Relaxed structures from a DFT study of the aqueous cleavage of the Si-N bond of Si(OH)3-NHSiH3 (a cluster model of silicon nitride) by water (helped by NH4⁺); 3 further explicit waters

They can include metastable forms and fragments. Learned potentials proposed many of the starting structures.

The reactants' complex (19 H, 2 N, 7 O and 2 Si atoms, charge +1, singlet), relaxed in B3LYP-D4 in a continuum of water:
30
pbc="F F F"
O 0.806 0.82 -0.726
Si 0.791 0.602 0.899
O 0.216 2.02 1.527
O -0.204 -0.611 1.359
N 2.361 0.228 1.445
Si 2.909 -1.22 2.232
O -0.531 -2.513 -0.541
N -2.75 -0.831 -1.062
O 1.406 -1.501 -2.14
O -1.889 3.363 0.289
O -1.544 1.629 -1.748
H -0.026 1.138 -1.172
H 0.22 2.13 2.49
H -0.319 -1.38 0.745
H 3.082 0.934 1.287
H 2.334 -1.378 3.593
H 2.545 -2.43 1.453
H 4.385 -1.133 2.343
H -0.519 -3.469 -0.382
H 0.215 -2.314 -1.165
H -1.983 -1.528 -0.93
H -3.411 -1.167 -1.771
H -2.348 0.088 -1.361
H -3.249 -0.708 -0.174
H 2.316 -1.782 -1.959
H 1.315 -0.625 -1.697
H -1.134 2.982 0.794
H -1.642 4.285 0.12
H -1.758 2.359 -1.108
H -1.593 2.013 -2.637

The products' complex (19 H, 2 N, 7 O and 2 Si atoms, charge +1, singlet), relaxed in B3LYP-D4 in a continuum of water:
30
pbc="F F F"
O -0.102 1.695 -2.363
Si -1.019 0.421 -1.843
O -1.919 0.777 -0.536
O 0.094 -0.727 -1.539
N -0.368 -2.478 0.44
Si -2.028 -2.567 0.99
O -2.139 0.005 -2.962
N 2.458 0.052 -0.115
O -0.366 1.592 1.549
O 1.143 -0.584 2.323
O 1.41 2.717 -0.218
H -0.551 2.411 -2.839
H -1.433 1.067 0.278
H -0.122 -1.417 -0.817
H 0.02 -3.357 0.089
H -2.295 -3.746 1.857
H -2.915 -2.653 -0.196
H -2.31 -1.332 1.754
H -1.842 -0.267 -3.843
H 2.167 -0.269 0.834
H 0.277 -2.1 1.144
H 1.766 -0.31 -0.799
H 3.403 -0.272 -0.34
H 2.407 1.087 -0.138
H 0.282 2.14 1.042
H -0.785 2.193 2.184
H 1.568 -0.463 3.185
H 0.564 0.206 2.199
H 0.926 2.542 -1.056
H 1.708 3.637 -0.264

An intermediate (19 H, 2 N, 7 O and 2 Si atoms, charge +1, singlet), relaxed in B3LYP-D4 in a continuum of water:
30
pbc="F F F"
O 0.394 1.739 0.667
Si 0.405 0.194 1.27
O 1.375 -0.198 2.555
O -0.655 -0.931 0.699
N -0.96 0.773 2.531
Si -2.338 1.746 1.864
O 2.361 -2.832 0.014
N -1.117 1.56 -2.382
O 0.978 -0.085 -2.396
O 0.077 -2.5 -1.476
O 1.767 -0.283 0.059
H 1.003 1.959 -0.052
H 2.276 -0.496 2.364
H -0.405 -1.511 -0.057
H -0.497 1.314 3.273
H -3.496 1.506 2.753
H -2.627 1.282 0.496
H -1.931 3.162 1.906
H 2.215 -3.292 0.855
H 1.553 -3.004 -0.522
H -1.843 1.159 -1.784
H -1.546 1.741 -3.292
H -0.878 2.469 -1.98
H -1.315 -0.065 3.008
H 1.603 0.166 -3.093
H 0.187 0.573 -2.443
H -0.563 -3.011 -1.993
H 0.362 -1.745 -2.042
H 1.534 -0.147 -0.924
H 2.082 -1.242 0.122

An intermediate (19 H, 2 N, 7 O and 2 Si atoms, charge +1, singlet), relaxed in B3LYP-D4 in a continuum of water:
30
pbc="F F F"
O -0.088 2.005 0.176
Si 0.97 0.807 0.669
O 2.272 1.182 1.651
O 0.473 -0.789 0.575
N -0.088 0.831 2.395
Si 0.126 -0.564 3.513
O -2.246 -1.077 0.3
N -2.222 0.531 -2
O 0.389 0.119 -2.965
O 0.869 -2.29 -1.681
O 1.847 0.853 -0.839
H 0.104 2.358 -0.704
H 3.098 1.348 1.174
H 0.737 -1.306 -0.226
H -1.079 0.914 2.137
H -0.154 -0.08 4.885
H 1.513 -1.053 3.428
H -0.852 -1.6 3.133
H -1.272 -1.065 0.463
H -2.468 -2.011 0.164
H -2.299 -0.095 -1.16
H -2.949 0.291 -2.682
H -2.348 1.506 -1.709
H 0.132 1.714 2.868
H 0.716 0.469 -3.807
H -1.276 0.417 -2.433
H 0.738 -1.561 -2.328
H 1.767 -2.617 -1.848
H 0.975 0.497 -2.253
H 2.615 0.266 -0.895
